Relaxed structures: amorphous Hf84Lu16 oxide

A learned potential made each cell by melting and quenching, and DFT then relaxed it at 0 K.

A cell of the glass, with its volume free (Hf29Lu6O67), relaxed in r2SCAN+rVV10:
102
Lattice="10.9922 0 0 0 10.9922 0 0 0 10.9922" pbc="T T T"
Lu 3.75 6.153 0.062
O 0.504 9.828 0.062
O 5.84 4.703 0.16
O 9.109 0.874 0.707
Lu 0.338 1.2 0.733
Hf 10.598 4.777 0.658
O 1.603 5.092 0.864
O 5.667 7.115 0.903
O 8.378 5.105 1.014
O 5.954 2.507 1.393
O 0.044 7.696 1.393
O 2.344 2.186 1.517
Hf 1.702 9.083 1.523
O 6.806 9.944 1.508
O 3.174 7.671 1.566
Hf 4.878 8.773 1.728
O 3.44 10.27 1.724
Hf 7.173 0.975 1.912
O 10.879 2.94 1.975
Hf 6.833 4.22 2.15
O 1.108 10.927 2.4
O 8.141 2.638 2.534
Lu 1.731 4.016 2.71
O 10.492 5.149 2.743
Hf 3.199 0.992 2.776
O 5.163 4.801 3.008
O 5.191 0.913 3.217
O 8.61 7.16 3.182
Hf 10.632 7.188 3.301
O 5.923 8.237 3.336
Lu 7.902 9.193 3.355
O 1.335 8.571 3.504
Hf 9.655 3.36 3.607
O 7.948 4.744 3.805
O 9.989 9.217 3.755
O 7.573 0.334 3.892
O 3.292 3.029 4
O 1.416 6.112 4.135
O 10.313 1.147 4.162
Hf 0.464 10.439 4.26
O 3.708 9.204 4.51
O 2.298 0.592 4.609
O 3.955 6.565 4.742
O 0.685 3.51 4.786
Hf 4.685 4.626 4.881
Hf 8.072 6.316 5.016
Hf 5.976 1.09 5.089
Hf 2.374 7.704 5.084
Hf 5.372 8.112 5.211
O 10.065 6.394 5.287
O 6.079 3.133 5.426
O 7.503 8.426 5.351
O 8.894 3.014 5.456
Hf 2.238 2.344 5.72
O 6.087 6.185 5.75
Hf 0.596 5.274 5.865
O 1.443 9.556 5.946
O 5.683 10.163 5.884
Hf 9.5 1.167 5.997
O 4.117 1.311 6.161
O 3.099 4.241 6.22
Hf 3.461 10.361 6.224
O 7.431 1.054 6.604
O 0.493 1.268 6.627
O 9.546 10.237 6.611
O 8.094 5.125 6.746
O 1.595 6.777 6.725
O 4.03 8.336 6.859
Hf 7.509 3.274 7.063
Hf 7.523 9.749 7.113
O 0.305 4.604 7.739
O 9.388 2.287 7.827
O 2.19 2.498 7.823
O 5.654 4.227 7.812
O 7.527 7.914 7.787
Hf 6.565 6.196 7.895
Lu 0.546 10.216 7.93
Hf 3.7 3.781 8.21
O 2.796 10.223 8.153
Hf 0.28 2.692 8.439
O 5.919 9.847 8.497
O 10.966 8.357 8.746
Lu 1.164 6.462 8.823
Hf 4.097 8.748 8.926
O 8.393 10.467 9.03
O 7.442 2.73 9.123
O 5.218 6.943 9.227
O 2.874 5.127 9.283
O 7.742 5.539 9.272
O 10.912 0.852 9.414
O 4.202 2.472 9.61
Hf 8.804 1.288 9.726
O 2.638 7.725 9.882
O 10.625 3.193 10.328
O 10.505 6.284 10.29
Hf 6.828 9.851 10.322
Hf 5.896 2.804 10.38
Hf 10.217 8.282 10.567
O 6.791 0.86 10.688
O 4.903 9.362 10.716
O 8.18 8.249 10.777
Hf 7.251 6.351 10.93

A cell of the glass, with its volume free (Hf29Lu6O67), relaxed in r2SCAN+rVV10:
102
Lattice="10.9875 0 0 0 10.9875 0 0 0 10.9875" pbc="T T T"
O 6.042 4.463 0.097
O 2.685 8.544 0.177
Hf 10.763 5.111 0.428
Hf 10.12 0.519 0.48
Hf 6.701 10.405 0.519
Lu 2.47 10.808 0.516
Lu 0.462 8.334 0.585
O 6.998 8.292 0.604
O 4.707 6.749 0.903
O 4.679 9.995 0.854
O 6.561 1.414 0.963
O 8.999 4.64 1.034
O 0.908 1.316 1.305
Hf 2.317 3.013 1.38
O 4.431 3.053 1.676
O 0.675 6.512 1.683
O 10.129 9.64 1.658
Hf 3.851 8.319 1.894
O 2.888 4.869 1.996
O 6.85 6.074 1.991
Hf 4.979 4.953 2.135
O 0.481 3.962 2.237
O 9.39 1.105 2.262
O 7.485 10.154 2.429
O 2.305 9.647 2.525
Hf 7.333 7.988 2.574
Hf 8.459 4.928 2.916
O 9.073 7.004 2.893
O 6.663 3.816 3.087
Lu 7.531 1.796 3.155
O 2.954 7.074 3.184
Hf 0.029 2.112 3.251
O 2.177 2.295 3.278
Hf 1.461 5.591 3.26
O 5.469 8.262 3.372
Hf 9.453 10.146 3.491
O 9.171 3.16 3.688
O 0.226 0.123 3.875
O 4.737 5.381 4.103
Hf 1.563 9.659 4.416
O 10.649 5.557 4.528
O 7.952 8.715 4.506
O 10.604 8.765 4.531
O 8.551 0.542 4.721
O 7.892 5.76 4.753
O 2.03 4.588 4.989
Hf 3.852 6.987 5.026
Hf 9.436 7.129 4.971
O 2.503 0.244 5.223
O 3.952 9.082 5.195
O 0.274 2.484 5.253
Lu 6.302 4.48 5.264
O 1.842 7.601 5.279
Lu 2.542 2.444 5.395
Hf 6.086 9.147 5.358
O 7.053 2.474 5.604
O 5.716 7.249 5.95
Hf 0.381 4.415 6.196
O 5.425 10.917 6.215
Hf 8.98 1.719 6.308
O 4.642 3.546 6.501
O 1.407 9.613 6.838
Hf 3.425 10.392 6.847
O 3.322 6.107 6.913
O 8.87 6.94 6.938
O 3.59 1.434 7.114
Hf 5.708 1.765 7.056
O 9.833 3.353 7.219
O 0.342 6.198 7.208
O 7.084 9.044 7.167
Hf 1.868 7.562 7.297
O 6.461 5.066 7.416
O 9.842 0.282 7.456
O 1.632 3.444 7.576
Hf 6.983 7.006 7.637
O 7.558 1.149 7.698
O 3.636 8.532 7.741
Hf 4.522 4.987 8.018
Hf 0.319 10.234 8.455
Hf 8.001 10.324 8.526
O 9.58 9.052 8.617
O 1.037 1.242 8.774
Hf 10.013 6.93 8.759
Hf 2.913 2.017 8.908
O 5.3 1.848 9.023
Hf 10.904 3.032 9.025
O 0.85 8.098 8.967
O 5.34 6.765 9.139
O 3.164 10.733 9.058
O 3.822 3.852 9.441
O 10.36 4.961 9.368
O 7.952 6.718 9.384
O 6.218 9.94 9.527
Lu 4.323 8.875 9.689
O 9.779 2.051 10.252
O 0.536 10.319 10.503
O 8.463 10.718 10.493
O 1.173 3.632 10.65
O 10.131 6.989 10.762
O 3.322 1.724 10.942
Hf 5.333 2.617 10.908
Hf 6.578 6.401 10.85

A cell of the glass, with its volume free (Hf29Lu6O67), relaxed in r2SCAN+rVV10:
102
Lattice="10.8278 0 0 0 10.8278 0 0 0 10.8278" pbc="T T T"
O 1.068 4.051 0.217
Hf 6.874 0.103 0.534
Hf 9.866 1.162 0.637
O 6.257 2.01 0.635
Hf 1.967 10.658 0.646
Hf 10.152 4.946 0.718
O 3.365 6.097 0.663
O 9.07 3.034 0.829
O 0.261 6.725 0.799
O 3.928 0.263 0.895
O 0.908 1.378 1.309
O 8.691 10.38 1.255
Hf 2.701 4.23 1.525
Hf 6.427 3.883 1.62
O 0.454 9.155 1.591
Hf 2.07 7.518 1.72
O 5.903 9.704 1.745
Hf 5.683 7.635 1.832
O 8.324 5.048 1.903
O 4.531 3.717 2.233
O 3.805 8.303 2.338
O 7.515 7.98 2.572
O 9.773 1.373 2.745
O 10.686 4.546 2.7
O 6.012 5.81 2.652
O 2.075 5.742 2.751
Hf 4.22 10.302 2.813
O 2.275 10.715 2.788
O 2.174 2.91 3.022
Lu 9.342 9.333 3.027
O 7.215 2.872 3.125
Hf 9.139 3.264 3.103
O 5.219 1.05 3.522
Hf 0.908 1.245 3.479
O 9.656 7.153 3.53
Hf 7.817 6.262 3.557
O 1.41 7.847 3.792
Hf 0.438 6.07 3.953
Lu 4.042 2.841 4.205
O 0.07 10.353 4.385
O 5.218 9.371 4.462
O 8.068 10.032 4.646
O 8.611 4.624 4.687
O 10.31 2.654 4.873
Hf 6.373 0.189 4.965
O 1.959 1.625 5.252
O 7.155 7.007 5.336
Hf 1.064 9.004 5.438
O 2.925 9.93 5.425
O 5.663 4.095 5.493
O 2.973 3.974 5.777
O 0.942 5.483 5.782
O 4.557 1.281 5.994
O 4.565 6.765 6.084
O 10.361 7.83 6.085
O 7.047 1.648 6.213
Hf 8.561 3.177 6.19
Hf 1.008 3.354 6.16
Hf 4.42 8.789 6.223
Lu 8.355 8.569 6.347
Hf 6.299 5.759 6.657
O 2.304 7.715 6.678
O 6.295 9.82 6.778
Hf 2.747 0.664 6.922
Hf 2.956 5.696 6.909
Hf 5.265 2.89 7.097
O 10.055 4.038 7.133
O 1.074 10.11 7.423
O 7.328 4.136 7.506
O 1.055 1.869 7.576
Lu 10.384 6.142 7.603
O 8.927 1.78 7.711
O 8.312 6.79 7.73
O 4.554 4.689 7.889
O 3.683 9.787 7.901
O 8.921 10.027 7.862
O 1.615 4.497 8.048
Hf 7.253 0.365 8.127
O 3.557 2.195 8.105
Hf 10.437 0.544 8.378
O 5.916 6.634 8.457
Hf 2.221 8.501 8.632
O 6.234 2.122 8.698
O 3.183 6.729 8.796
O 0.338 7.713 8.928
Hf 1.709 2.94 9.385
Lu 8.154 3.134 9.461
Hf 7.551 6.483 9.646
O 6.023 10.541 9.628
O 10.606 2.175 9.707
O 9.211 5.171 9.743
O 2.317 0.989 9.835
Hf 4.554 5.645 9.841
O 8.333 0.904 9.957
Lu 4.5 1.565 10.052
O 10.823 10.426 10.172
O 3.561 3.628 10.423
O 6.541 4.634 10.399
O 8.551 7.937 10.524
Hf 10.422 8.44 10.66
O 2.227 8.716 10.666
O 5.84 7.066 10.815

A cell of the glass, with its volume free (Hf29Lu6O67), relaxed in r2SCAN+rVV10:
102
Lattice="10.8292 0 0 0 10.8292 0 0 0 10.8292" pbc="T T T"
O 6.449 3.971 0.005
O 9.248 3.989 0.083
O 5.36 6.53 0.236
O 2.748 7.185 0.228
O 3.703 4.552 0.259
O 4.424 10.569 0.395
O 6.887 1.387 0.512
Lu 0.999 8.523 0.635
Hf 0.133 2.978 0.678
Hf 8.888 5.84 0.89
O 1.866 10.514 1.135
Hf 2.106 5.481 1.152
O 8.436 8.013 1.222
Hf 5.284 4.703 1.664
Hf 6.409 7.856 1.703
Hf 8.458 1.222 1.827
O 4.552 2.711 1.992
O 7.173 5.746 2.03
Hf 4.897 0.762 2.112
O 10.747 1.62 2.214
O 0.544 4.252 2.286
O 1.597 6.927 2.526
O 0.138 9.148 2.533
O 5.763 9.69 2.487
O 8.489 10.293 2.619
O 9.695 6.419 2.672
O 3.291 5.022 2.782
O 5.078 6.773 2.812
O 8.601 2.841 3.017
O 6.611 1.23 3.157
Hf 9.303 8.412 3.248
Lu 1.301 10.72 3.293
O 5.762 4.24 3.64
O 7.285 7.949 3.628
O 3.636 0.811 3.721
Hf 3.317 7.147 3.715
O 2.989 9.062 3.664
Hf 10.506 2.73 4.007
Hf 0.362 6.039 3.956
Lu 3.751 3.21 4.106
Hf 6.963 10.172 4.147
Hf 6.502 6.146 4.433
O 10.474 0.785 4.592
Hf 7.129 2.796 4.599
O 1.639 2.596 4.736
O 10.19 7.466 4.866
O 7.703 4.665 5.134
O 1.941 6.681 5.14
O 8.69 9.581 5.113
O 10.779 4.516 5.182
O 5.523 9.506 5.311
Hf 3.618 10.223 5.344
O 4.687 6.702 5.401
O 7.332 0.868 5.532
O 9.112 2.624 5.597
O 5.339 2.694 5.638
O 1.633 10.252 5.737
O 3.151 4.579 5.834
Hf 9.224 0.59 6.136
O 7.26 6.966 6.106
Hf 1.562 3.644 6.525
Lu 9.098 8.002 6.659
O 3.36 8.573 6.744
Hf 3.091 6.463 6.823
O 4.034 0.492 6.897
Lu 9.002 4.501 6.87
Lu 5.749 8.267 7.021
O 10.165 9.914 7.384
Hf 4.79 2.183 7.504
Hf 1.56 9.431 7.574
O 2.67 2.544 7.698
O 1.261 7.422 7.806
O 0.055 4.045 7.885
O 9.629 6.326 7.869
O 9.128 1.584 8.065
O 7.609 8.531 8.109
O 2.302 5.143 8.203
O 4.728 6.823 8.446
O 4.758 4.036 8.541
O 7.566 4.182 8.456
O 6.466 1.628 8.579
O 5.071 9.563 8.693
O 1.146 0.262 8.797
Hf 0.428 5.851 8.895
Hf 9.984 0.185 9.224
Hf 6.1 5.326 9.407
Hf 2.954 3.508 9.532
O 2.571 9.195 9.519
O 4.115 1.633 9.598
O 8.008 10.515 9.75
Hf 5.962 0.081 9.845
Hf 7.832 2.654 9.753
Hf 4.324 8.104 9.996
Hf 8.25 8.487 9.974
O 7.821 6.44 10.065
O 10.213 9.148 10.078
Hf 2.64 0.332 10.255
O 1.212 4.464 10.409
O 1.739 2.124 10.655
O 6.263 8.848 10.729
O 9.531 1.545 10.787
O 10.727 6.56 10.821
